Relaxed structures: amorphous SiO2/HfO2 with an oxide layer of 50% Li and 50% Mo

Each slab has the added oxide between SiO2 below and HfO2 above. Learned potentials melted, quenched and relaxed it. DFT then relaxed only its middle, for up to 12 steps.

A slab (Hf24Li4Mo4O110Si24), relaxed in r2SCAN:
166
Lattice="10.5 0 0 0 10.5 0 0 0 30" pbc="T T F"
O 2.996 5.014 5.483
O 5.246 6.572 5.824
O 5.366 3.873 5.884
Si 4.455 5.193 6.186
O 0.257 4.085 6.448
O 7.318 8.254 6.419
O 7.016 1.911 6.623
Si 1.819 4.564 6.551
O 10.146 8.079 6.773
Si 5.887 7.631 6.909
O 3.101 0.407 7.004
Si 5.922 2.995 7.144
O 2.465 3.141 7.072
O 1.563 6.036 7.214
O 4.772 8.794 7.162
Si 8.675 8.676 7.256
O 8.685 10.321 7.305
O 2.119 8.527 7.59
Si 8.118 1.306 7.657
Si 0.922 7.451 7.653
Si 3.418 9.474 7.737
Si 3.167 1.871 7.752
O 9.255 2.443 7.768
O 4.248 5.209 7.844
O 4.739 2.2 7.9
Si 10.026 3.853 7.901
O 6.521 4.073 8.235
O 9.201 5.213 8.301
O 6.17 6.789 8.282
O 8.483 7.932 8.682
Si 5.619 5.339 8.754
O 7.323 1.287 9.071
O 0.644 3.569 9.055
O 0.328 7.123 9.147
O 2.486 1.594 9.208
Si 9.276 6.598 9.2
O 3.622 9.763 9.34
Si 1.58 2.668 10.047
O 9.431 0.41 10.06
O 5.58 5.427 10.357
Si 7.919 0.866 10.495
O 8.919 6.234 10.716
O 1.261 9.73 10.8
Si 2.916 9.698 10.79
O 2.55 3.607 10.944
O 0.757 1.778 11.133
Si 0.111 0.305 11.156
O 7.395 10.075 11.343
O 7.741 2.113 11.503
O 1.612 6.435 11.475
O 3.402 0.519 11.594
O 3.421 8.411 11.608
Si 5.888 5.52 11.953
Si 8.767 6.619 12.27
O 6.102 3.976 12.411
Si 2.398 3.718 12.569
O 7.236 6.224 12.59
O 4.838 6.511 12.649
Mo 2.815 6.859 12.571
O 8.865 8.183 12.596
O 9.75 10.498 12.555
Si 8.284 9.675 12.654
Si 7.366 3.024 12.785
O 0.805 3.715 12.832
Si 3.388 0.909 13.146
O 8.703 3.831 13.149
O 3.015 5.038 13.198
O 9.906 5.984 13.245
O 3.175 2.493 13.303
Si 10.125 4.398 13.659
O 4.756 0.384 13.79
O 2.05 0.25 13.865
O 7.299 9.854 13.931
O 2.036 7.557 13.951
O 6.95 2.232 14.121
Li 5.84 7.038 14.242
O 9.803 1.624 14.629
Li 0.232 7.542 14.728
Si 5.858 10.112 14.701
Mo 0.559 0.465 14.972
O 5.215 8.675 15.108
O 10.495 4.203 15.213
O 10.328 9.456 15.324
O 9.335 6.75 15.838
O 6.561 6.305 15.915
O 6.053 0.493 16.041
Hf 6.776 2.326 16.039
O 3.783 6.095 16
O 8.129 3.976 16.233
O 5.213 3.566 16.383
O 1.023 1.323 16.482
Hf 10.002 2.869 16.612
Mo 8.099 5.823 16.571
Hf 4.072 8.136 16.688
O 2.287 8.928 16.717
O 8.407 1.627 17.13
Mo 4.324 4.912 17.283
O 2.806 4.309 17.944
O 4.695 6.719 18.058
O 8.05 8.871 18.061
O 10.219 3.905 18.219
O 4.69 9.301 18.242
O 8.161 6.03 18.316
Hf 1.413 9.375 18.442
Hf 8.335 0.142 18.688
O 10.404 0.4 18.815
O 5.118 4.423 18.911
O 0.025 7.932 18.995
O 2.515 0.466 19.171
O 6.534 0.812 19.35
O 2.606 7.98 19.392
Hf 4.536 0.539 19.521
Hf 8.429 7.712 19.687
Hf 4.696 7.729 19.84
Hf 0.016 4.186 20.128
Hf 3.299 4.152 20.097
O 6.569 7.179 20.072
O 1.635 2.915 20.167
O 1.627 5.463 20.238
Li 6.21 5.265 20.271
Hf 0.893 1.004 20.503
O 8.585 9.582 20.508
O 4.206 2.365 20.612
Hf 1.099 7.415 20.618
O 9.654 6.119 20.716
O 9.739 2.385 20.759
O 4.194 5.948 20.77
O 1.013 9.503 20.818
O 4.618 9.574 20.8
Li 6.93 0.044 21.078
O 2.733 0.75 22.382
O 7.984 0.75 22.371
O 2.735 4.228 22.38
O 7.985 4.227 22.372
O 2.747 7.738 22.377
O 7.998 7.738 22.367
O 0.014 0.74 22.577
O 5.262 0.74 22.576
O 0.015 4.233 22.578
O 5.263 4.233 22.576
O 0.025 7.737 22.568
O 5.273 7.737 22.564
Hf 4.146 2.487 22.867
Hf 9.398 2.486 22.861
Hf 4.158 5.986 22.858
Hf 9.411 5.985 22.854
Hf 4.158 9.488 22.86
Hf 9.411 9.487 22.852
Hf 1.488 0.738 23.968
Hf 6.741 0.739 23.96
Hf 1.49 4.233 23.967
Hf 6.741 4.233 23.96
Hf 1.496 7.735 23.961
Hf 6.748 7.736 23.952
O 2.784 2.489 24.349
O 8.035 2.488 24.34
O 2.792 5.986 24.331
O 8.043 5.985 24.323
O 2.792 9.489 24.332
O 8.043 9.49 24.321
O 0.34 2.486 24.39
O 5.593 2.488 24.389
O 0.351 5.989 24.385
O 5.603 5.991 24.381
O 0.35 9.483 24.384
O 5.604 9.484 24.382

A slab (Hf24Li4Mo4O110Si24), relaxed in r2SCAN:
166
Lattice="10.5 0 0 0 10.5 0 0 0 29" pbc="T T F"
O 10.183 8.895 5.076
O 0.717 1.18 5.299
O 9.416 6.224 5.347
O 10.373 3.712 5.425
O 7.665 4.291 5.696
O 4.187 0.811 5.794
O 5.076 3.48 5.839
Si 9.2 7.764 5.842
Si 0.645 10.102 5.771
O 7.568 8.087 5.895
O 2.205 9.547 5.927
O 2.51 2.918 5.976
Si 9.216 4.729 6
Si 0.905 2.618 6.101
O 4.89 8.663 6.249
Si 3.995 2.358 6.368
Si 6.223 4.49 6.444
O 5.842 6.102 6.406
Si 3.746 9.859 6.467
Si 6.169 7.696 6.704
O 10.27 10.38 7.104
O 9.73 7.758 7.377
O 9.373 4.705 7.631
O 0.59 2.769 7.721
O 4.166 2.169 7.988
O 6.368 3.982 7.972
Si 9.988 9.17 8.118
O 3.679 10.112 8.087
O 6.127 0.39 8.269
O 6.428 7.874 8.328
Si 10.389 3.931 8.643
O 0.977 9.071 8.738
Si 4.596 0.791 8.75
O 8.571 9.499 8.795
O 4.627 5.478 9.215
Si 7.379 0.039 9.257
O 1.001 4.998 9.262
O 2.88 7.472 9.3
Si 5.717 4.287 9.452
O 7.971 1.43 9.807
O 9.674 3.237 9.896
Si 6.414 8.077 9.965
Si 1.772 8.451 9.974
O 9.323 5.934 10.082
Si 3.939 6.605 10.124
O 4.624 0.727 10.328
O 4.92 3.237 10.423
O 6.938 4.772 10.383
O 6.716 9.611 10.431
Si 0.379 5.857 10.502
O 0.423 0.972 10.573
O 5.003 7.698 10.62
O 0.858 7.376 10.783
O 7.436 7.286 10.925
O 2.284 9.663 10.904
Si 8.012 5.79 10.991
Mo 9.37 1.717 11.094
Si 4.281 2 11.265
O 2.672 1.874 11.374
O 3.295 5.983 11.5
Si 1.704 0.544 11.606
O 0.505 5.035 11.894
O 8.738 0.402 11.996
O 9.476 2.907 12.507
O 8.455 5.33 12.481
Li 7.269 9.829 12.463
O 4.941 1.802 12.722
Si 9.799 4.486 12.838
O 1.175 0.386 13.046
O 5.16 4.817 13.329
Mo 3.678 5.59 13.288
O 3.89 9.759 13.766
O 6.643 0.19 14.002
O 2.432 4.503 14.057
Mo 4.67 0.678 14.254
O 10.297 4.626 14.343
O 3.727 6.961 14.357
Li 1.868 10.242 14.528
O 3.384 1.548 15.023
Si 1.174 4.89 15.147
O 6.347 6.896 15.11
Si 7.111 0.526 15.537
O 9 7.072 15.513
O 7.474 2.111 15.608
O 1.438 6.412 15.576
O 5.511 0.479 16.084
O 7.817 4.63 16.053
O 1.796 9.198 16.115
Mo 7.536 6.5 16.228
O 8.207 10.109 16.213
Li 3.19 2.947 16.302
Hf 3.01 7.595 16.349
O 5.341 3.673 16.425
O 1.366 3.888 16.363
Si 6.951 3.341 16.515
Li 0.013 7.308 16.53
O 4.667 8.544 16.572
O 7.655 7.886 17.64
O 3.477 6.079 17.782
O 10.234 0.642 17.918
O 3.21 0.673 17.917
O 6.435 5.833 17.902
O 10.441 6.012 17.945
Hf 1.424 10.024 17.921
Hf 4.811 9.832 18.025
O 7.067 2.969 18.114
O 3.12 3.503 18.146
Hf 8.608 9.75 18.189
O 6.679 0.058 18.346
Hf 1.118 4.424 18.348
Hf 4.928 4.48 18.262
O 10.442 8.634 18.276
O 2.719 8.527 18.448
O 9.963 3.402 18.527
O 5.132 8.283 19.383
Hf 6.856 7.104 19.463
Hf 6.588 1.671 19.569
Hf 10.336 1.842 19.578
Hf 3.212 1.988 19.561
Hf 3.425 7.053 19.59
Hf 10.03 7.055 19.554
O 5.022 3.037 19.711
O 8.414 8.467 19.85
O 1.502 0.474 19.935
O 1.499 3.054 19.936
O 4.854 0.549 20.008
O 8.51 0.836 19.961
O 4.975 5.765 20.029
O 8.46 5.866 20.042
O 1.53 6.027 19.967
O 6.73 1.748 21.681
O 3.231 1.751 21.681
O 10.236 1.753 21.682
O 3.229 7 21.679
O 6.734 6.997 21.677
O 10.241 7.003 21.68
O 3.227 4.473 21.877
O 6.73 4.471 21.874
O 10.231 4.473 21.874
O 3.232 9.723 21.88
O 6.731 9.721 21.875
O 10.233 9.723 21.879
Hf 1.482 0.338 22.167
Hf 4.98 0.337 22.166
Hf 8.48 0.335 22.166
Hf 1.48 5.59 22.163
Hf 4.978 5.585 22.159
Hf 8.479 5.585 22.162
Hf 3.227 3 23.266
Hf 6.727 2.999 23.266
Hf 10.23 3.002 23.266
Hf 3.231 8.249 23.266
Hf 6.731 8.247 23.264
Hf 10.234 8.251 23.268
O 1.48 1.709 23.639
O 4.979 1.704 23.639
O 8.476 1.704 23.637
O 1.481 6.957 23.64
O 4.982 6.952 23.633
O 8.481 6.954 23.633
O 4.979 4.145 23.687
O 8.479 4.146 23.688
O 1.476 4.151 23.692
O 1.483 9.399 23.696
O 4.983 9.394 23.691
O 8.479 9.395 23.692

A slab (Hf24Li4Mo4O110Si24), relaxed in r2SCAN:
166
Lattice="10.5 0 0 0 10.5 0 0 0 29" pbc="T T F"
O 1.71 0.561 5.134
O 2.025 3.406 5.261
O 2.77 6.049 5.524
O 9.518 6.581 5.514
O 8.828 3.955 5.572
O 4.935 7.755 5.637
O 2.35 8.626 5.642
O 10.242 9.147 5.608
Si 1.447 2 5.855
O 10.325 1.927 5.978
Si 1.227 9.735 5.977
O 7.623 1.511 6.082
Si 3.375 7.465 6.092
Si 2.111 4.739 6.238
O 7.717 8.217 6.188
Si 8.882 2.516 6.349
Si 9.323 7.994 6.296
Si 9.522 5.212 6.356
Si 6.15 8.318 6.608
O 0.576 4.932 6.736
O 5.924 9.937 6.701
Si 6.875 0.625 7.249
O 2.175 1.933 7.312
O 3.033 4.495 7.533
O 1.116 10.161 7.567
O 8.635 5.38 7.724
O 3.365 7.484 7.718
O 9.944 7.774 7.802
O 8.842 2.826 7.947
O 5.944 7.46 7.988
O 8.086 10.448 8.094
O 5.98 1.523 8.241
Si 1.67 0.915 8.464
Si 8.258 4.146 8.699
Li 0.57 5.116 8.847
Si 4.543 7.228 8.807
O 6.67 3.954 8.922
Si 3.531 4.342 9.071
O 2.938 0.397 9.335
Si 9.957 8.324 9.341
O 4.422 3.113 9.431
O 4.225 5.773 9.448
O 0.765 1.789 9.503
Si 8.072 0.021 9.738
Si 6.016 2.436 9.735
O 2.043 4.116 9.853
O 9.386 4.472 9.871
O 0.916 7.814 9.866
O 9.625 9.84 9.857
O 4.529 8.283 10.028
O 7.609 1.489 10.206
O 8.927 7.375 10.185
O 7.2 9.282 10.491
Si 1.433 2.771 10.636
Si 3.615 0.867 10.749
O 5.155 1.248 10.742
Si 7.715 7.877 11.14
O 6.305 3.682 11.321
O 6.794 6.528 11.297
O 2.595 1.972 11.41
Si 9.874 4.598 11.414
Si 1.095 7.279 11.391
Si 3.837 8.438 11.45
O 0.448 5.813 11.556
O 0.286 3.276 11.675
O 2.683 7.319 11.662
O 3.342 9.986 11.707
Si 6.946 4.977 11.936
O 8.569 4.84 12.318
O 0.397 8.291 12.414
O 8.265 8.246 12.672
O 4.756 8.349 12.806
Si 9.691 8.707 13.373
O 6.335 5.277 13.485
O 9.902 10.275 13.729
O 3.973 3.379 14.087
Mo 3.831 9.426 14.095
O 3.6 0.665 14.247
Li 7.684 7.114 14.471
O 2.334 8.774 14.524
Mo 4.942 4.763 14.597
O 3.988 6.155 14.835
O 9.641 7.881 14.765
O 1.2 1.9 15.309
Hf 10.097 0.8 15.366
O 8.498 2.087 15.4
O 5.708 1.524 15.512
O 4.903 9.053 15.471
Hf 3.072 2.168 15.688
O 8.304 10.227 16.047
O 5.669 4.382 16.174
Mo 7.182 1.208 16.317
O 7.405 7.753 16.438
O 3.029 3.96 16.524
O 8.798 4.435 16.573
Hf 9.25 8.298 16.693
Li 1.403 5.654 17.018
O 0.183 10.125 16.991
Hf 5.609 8.434 17.266
O 3.147 1.2 17.485
O 10.345 6.813 17.505
Li 2.543 9.841 17.516
O 6.316 10.4 17.591
Hf 4.304 4.842 17.782
O 5.602 6.493 17.796
O 7.355 2.161 17.889
Mo 8.527 3.74 18.072
O 2.862 6.185 18.066
O 3.851 8.731 18.271
O 9.918 2.074 18.414
O 7.2 4.644 18.802
O 9.133 8.795 18.76
O 4.713 3.307 18.921
Hf 10.352 10.387 19.022
O 9.848 4.522 19.107
Hf 3.432 1.94 19.348
O 6.442 8.527 19.277
O 2.106 3.461 19.39
O 1.187 8.748 19.395
Hf 10.25 7.113 19.487
Hf 6.585 6.556 19.599
Hf 2.968 7.444 19.561
Hf 6.705 10.466 19.554
Hf 0.373 2.979 19.92
O 1.319 0.999 20.045
O 8.549 0.505 20.098
O 4.953 0.701 20.122
O 1.397 6.21 20.186
O 4.719 6.178 20.164
O 8.492 6.377 20.182
O 3.193 2.144 21.772
O 10.187 2.147 21.766
O 6.693 2.151 21.777
O 3.202 7.392 21.767
O 6.708 7.399 21.771
O 10.192 7.394 21.762
O 3.198 4.865 21.968
O 6.697 4.871 21.974
O 10.197 4.865 21.964
O 3.2 10.117 21.959
O 6.698 10.121 21.966
O 10.195 10.12 21.956
Hf 1.446 0.732 22.245
Hf 1.447 5.978 22.249
Hf 4.948 0.735 22.258
Hf 8.446 0.739 22.251
Hf 4.948 5.983 22.256
Hf 8.45 5.987 22.253
Hf 3.2 8.646 23.35
Hf 10.198 8.647 23.346
Hf 3.194 3.394 23.36
Hf 6.695 3.401 23.364
Hf 10.194 3.395 23.355
Hf 6.703 8.649 23.356
O 1.439 2.098 23.721
O 4.941 2.101 23.733
O 8.447 2.106 23.729
O 1.448 7.351 23.715
O 4.953 7.351 23.726
O 8.458 7.355 23.728
O 1.445 4.542 23.783
O 4.942 4.544 23.788
O 8.447 4.549 23.785
O 1.449 9.792 23.77
O 4.948 9.792 23.78
O 8.451 9.799 23.778

A slab (Hf24Li4Mo4O110Si24), relaxed in r2SCAN:
166
Lattice="10.5 0 0 0 10.5 0 0 0 29" pbc="T T F"
O 8.546 9.016 5.062
O 9.991 1.163 5.259
O 8.214 6.169 5.292
O 1.482 3.083 5.688
O 9.409 3.753 5.705
Si 7.879 7.685 5.826
Si 9.007 10.452 5.814
O 6.736 4.058 5.888
O 7.59 0.715 6.031
Si 10.462 2.546 6.048
O 2.165 5.665 5.971
O 6.249 7.796 5.981
Si 8.198 4.75 6.135
O 4.088 3.887 6.308
O 3.49 7.952 6.275
Si 2.477 4.132 6.456
O 5.176 10.099 6.497
Si 4.969 8.501 6.719
Si 5.566 3.624 6.936
Si 2.273 7.023 6.869
O 0.841 7.789 6.918
Si 6.334 0.602 7.049
O 9.816 9.944 7.139
O 5.664 2.043 7.249
O 8.616 7.689 7.263
O 10.492 2.224 7.631
Si 10.016 8.405 7.64
O 8.33 4.993 7.752
O 2.137 4.033 8.041
O 5.89 4.426 8.335
O 4.992 8.235 8.308
O 6.987 0.029 8.414
O 2.608 6.528 8.394
Si 7.31 4.896 9.016
Si 0.087 1.699 9.159
Si 2.463 5.136 9.195
O 10.149 8.22 9.214
O 1.114 0.466 9.39
O 9.068 1.318 9.515
O 2.641 8.953 9.56
Si 4.214 8.527 9.683
Si 7.751 0.431 9.778
O 7.335 6.231 9.929
O 3.778 4.63 10.002
O 7.572 3.69 10.067
O 0.616 2.76 10.254
O 1.285 5.218 10.325
O 4.338 7.127 10.48
O 8.296 9.617 10.537
Si 1.737 9.947 10.495
O 4.918 9.641 10.637
O 6.708 1.292 10.654
Si 9.603 8.674 10.663
Si 6.834 2.789 11.207
Si 1.073 3.902 11.283
O 0.45 9.309 11.313
Si 7.702 6.571 11.493
O 9.068 7.432 11.538
Si 4.007 4.275 11.564
O 5.357 3.349 11.672
O 2.704 10.476 11.679
O 2.543 3.656 12.015
Si 4.79 7.119 12.023
Si 4.224 9.959 12.129
O 6.407 7.256 12.182
O 7.986 5.241 12.341
O 7.921 2.726 12.433
O 10.38 4.063 12.361
O 4.369 5.597 12.506
O 4.083 8.379 12.751
Si 8.847 4.003 12.901
O 4.958 0.418 13.1
O 8.548 9.593 14.336
Li 5.241 1.487 14.445
O 8.835 3.926 14.498
O 8.64 6.832 14.513
Li 1.281 8.333 14.588
Li 5.536 5.198 14.715
Li 8.158 0.818 14.867
O 2.47 9.775 14.877
O 3.772 4.567 15.112
O 2.467 7.007 15.134
Mo 8.725 8.256 15.43
O 6.753 1.889 15.761
O 4.286 1.062 16.104
Mo 2.773 5.598 16.075
O 10.459 8.415 16.113
O 9.421 1.641 16.224
Hf 7.944 3.473 16.173
O 6.465 4.783 16.311
Mo 3.33 10.043 16.311
O 1.235 4.752 16.37
O 4.592 8.797 16.453
O 7.377 8.301 16.61
O 1.522 1.144 16.757
O 3.973 5.882 17.524
Hf 5.787 1.479 17.555
Mo 0.08 1.619 17.562
O 9.392 3.643 17.675
O 2.238 9.464 17.748
O 9.564 6.626 17.938
O 7.161 10.438 17.99
O 6.972 3.078 18.113
O 1.646 6.681 18.057
O 10.16 10.32 18.096
O 4.433 2.914 18.239
Hf 0.37 8.32 18.158
Hf 5.979 8.669 18.155
Hf 5.692 4.808 18.29
Hf 0.348 5.007 18.339
O 1.222 3.074 18.399
O 6.546 6.684 18.401
O 4.66 0.023 18.489
O 9.652 1.661 19.424
O 4.319 8.187 19.384
Hf 2.926 3.203 19.535
Hf 3.124 6.579 19.502
Hf 8.274 6.705 19.539
Hf 8.477 10.347 19.547
Hf 8.361 3.226 19.618
O 9.485 8.459 19.641
Hf 3.108 9.932 19.599
O 4.261 4.934 19.814
O 9.509 4.971 19.884
O 2.33 1.302 19.978
O 6.996 4.849 20
O 1.74 4.945 19.979
O 1.753 8.403 20.014
O 7.05 8.621 19.96
O 7.177 1.449 20.119
O 2.996 3.169 21.677
O 8.246 3.17 21.684
O 2.998 6.668 21.676
O 8.249 6.666 21.683
O 2.997 10.165 21.676
O 8.249 10.167 21.684
O 0.468 3.172 21.873
O 5.721 3.173 21.876
O 0.471 6.671 21.875
O 5.722 6.673 21.877
O 0.47 10.172 21.875
O 5.722 10.174 21.875
Hf 1.584 1.423 22.16
Hf 6.836 1.423 22.167
Hf 1.585 4.922 22.161
Hf 6.836 4.923 22.169
Hf 1.586 8.422 22.161
Hf 6.837 8.423 22.168
Hf 4.249 3.172 23.262
Hf 9.501 3.171 23.267
Hf 4.249 6.672 23.262
Hf 9.501 6.671 23.267
Hf 4.248 10.171 23.261
Hf 9.501 10.171 23.268
O 2.954 1.42 23.631
O 8.206 1.423 23.64
O 2.956 4.923 23.632
O 8.206 4.923 23.643
O 2.956 8.42 23.634
O 8.207 8.419 23.642
O 0.147 1.423 23.689
O 5.395 1.422 23.689
O 0.149 4.921 23.687
O 5.396 4.921 23.69
O 0.148 8.423 23.687
O 5.396 8.424 23.689

A slab (Hf24Li4Mo4O110Si24), relaxed in r2SCAN:
166
Lattice="10.5 0 0 0 10.5 0 0 0 29" pbc="T T F"
O 1.194 2.421 5.06
O 9.444 0.815 5.419
O 1.853 4.984 5.442
O 3.773 2.955 5.485
O 1.628 7.661 5.537
O 5.391 8.342 5.693
O 7.312 9.922 5.718
O 5.031 0.62 5.833
Si 2.246 3.444 5.777
O 3.962 6.274 5.763
O 1.341 10.381 5.838
Si 0.433 1.247 5.881
O 9.752 8.802 6.008
Si 2.404 6.354 6.132
O 6.418 5.698 6.264
Si 0.856 8.887 6.276
Si 5.823 9.786 6.307
Si 8.786 10.09 6.271
Si 4.861 2.137 6.392
O 6.269 3.005 6.404
Si 5.295 6.881 6.407
Si 6.443 4.4 7.256
O 0.125 1.775 7.385
O 2.088 3.343 7.376
O 2.34 6.485 7.761
O 4.353 1.982 7.943
O 1.108 8.76 7.873
O 5.719 9.681 7.936
O 8.699 10.322 7.886
O 5.27 7.155 8.009
O 5.158 4.375 8.252
O 7.704 4.504 8.287
Si 0.986 2.712 8.365
Si 1.553 7.498 8.775
Si 5.941 8.342 8.864
O 0.121 3.906 9.012
Si 4.557 3.102 9.084
O 7.571 8.326 9.147
O 0.257 6.65 9.308
Si 8.282 9.833 9.334
O 1.464 1.723 9.526
O 3.189 3.663 9.694
Si 7.756 4.435 9.947
O 7.293 0.411 9.96
Si 0.115 5.161 10.002
O 2.339 8.076 10.046
Li 9.03 7.351 10.1
O 5.47 2.389 10.236
O 5.26 8.46 10.301
O 9.542 9.43 10.278
O 7.978 2.91 10.415
O 9.046 5.336 10.447
O 6.438 5.094 10.601
Si 6.883 1.764 10.782
O 2.617 0.076 11.115
Si 1.66 1.385 11.097
O 1.313 4.996 11.056
Si 2.688 4.104 11.179
Si 2.353 8.998 11.409
O 3.888 5.05 11.642
O 0.203 0.937 11.671
Si 10.089 9.944 11.78
O 2.279 2.681 11.861
Si 5.48 5.268 11.937
Si 5.188 8.301 11.943
O 0.839 8.918 12.064
O 6.933 1.319 12.313
O 5.67 6.817 12.329
O 3.603 8.493 12.293
O 6.182 9.356 12.618
O 8.785 9.882 12.695
O 5.88 4.143 13.004
Si 7.282 10.447 13.159
O 9.044 4.447 13.646
O 3.431 5.058 14.446
O 7.301 0.197 14.705
Mo 5.092 4.188 14.756
O 4.109 2.598 14.94
O 0.991 1.398 15.066
O 0.647 5.849 15.067
Mo 9.671 4.779 15.209
O 5.752 5.811 15.162
Hf 2.446 5.775 16.022
O 10.05 3.341 16.147
O 6.086 3.446 16.058
O 6.496 8.174 16.054
O 8.55 5.702 16.207
Li 8.212 7.485 16.246
O 3.355 7.581 16.27
O 4.886 10.326 16.509
Mo 1.244 2.018 16.632
O 2.112 3.701 16.583
Hf 6.958 10.011 16.609
Hf 4.771 1.862 16.744
Hf 5.34 6.815 16.931
O 2.761 1.014 17.036
O 4.038 5.117 17.116
Li 10.413 9.811 17.058
O 8.75 9.019 17.253
Hf 3.349 9.315 17.534
O 10.48 1.113 17.599
O 6.628 1.423 17.56
Li 8.255 4.948 18.008
O 1.406 9.145 17.956
O 1.53 5.865 18.171
O 6.677 6.02 18.179
O 4.547 2.718 18.571
O 4.625 7.918 18.555
O 6.658 9.488 18.555
O 1.354 2.801 18.743
Hf 2.996 4.067 18.672
Hf 8.42 8.79 19.238
O 8.578 2.437 19.359
O 9.66 5.146 19.366
O 3.634 10.06 19.378
Hf 6.643 2.247 19.46
O 9.99 7.622 19.642
Hf 10.429 1.793 19.663
O 9.621 10.266 19.681
O 4.058 5.275 19.78
Mo 0.642 5.932 19.762
Hf 0.981 9.262 19.913
Hf 5.849 5.835 20
Hf 5.332 9.362 20.024
O 6.714 4.112 20.377
O 1.637 4.546 20.432
O 6.811 7.735 20.445
O 6.535 0.55 20.468
O 1.415 0.616 20.49
O 1.78 7.489 20.482
O 0.306 2.371 22.106
O 5.555 2.37 22.108
O 0.304 5.873 22.105
O 5.554 5.872 22.107
O 0.305 9.373 22.105
O 5.554 9.37 22.105
O 2.833 2.364 22.302
O 8.083 2.365 22.303
O 2.833 5.862 22.302
O 8.083 5.863 22.304
O 2.833 9.364 22.302
O 8.083 9.364 22.302
Hf 1.719 0.614 22.591
Hf 6.97 0.613 22.59
Hf 1.72 4.114 22.59
Hf 6.97 4.115 22.592
Hf 1.721 7.614 22.588
Hf 6.97 7.614 22.59
Hf 4.306 2.363 23.692
Hf 9.557 2.364 23.692
Hf 4.305 5.863 23.691
Hf 9.556 5.864 23.69
Hf 4.306 9.362 23.69
Hf 9.556 9.364 23.691
O 0.352 0.619 24.064
O 3.161 0.613 24.116
O 5.601 0.615 24.062
O 8.411 0.614 24.115
O 0.352 4.119 24.061
O 3.16 4.112 24.117
O 5.601 4.118 24.063
O 8.411 4.114 24.119
O 0.352 7.619 24.061
O 3.16 7.612 24.114
O 5.601 7.618 24.064
O 8.411 7.614 24.116
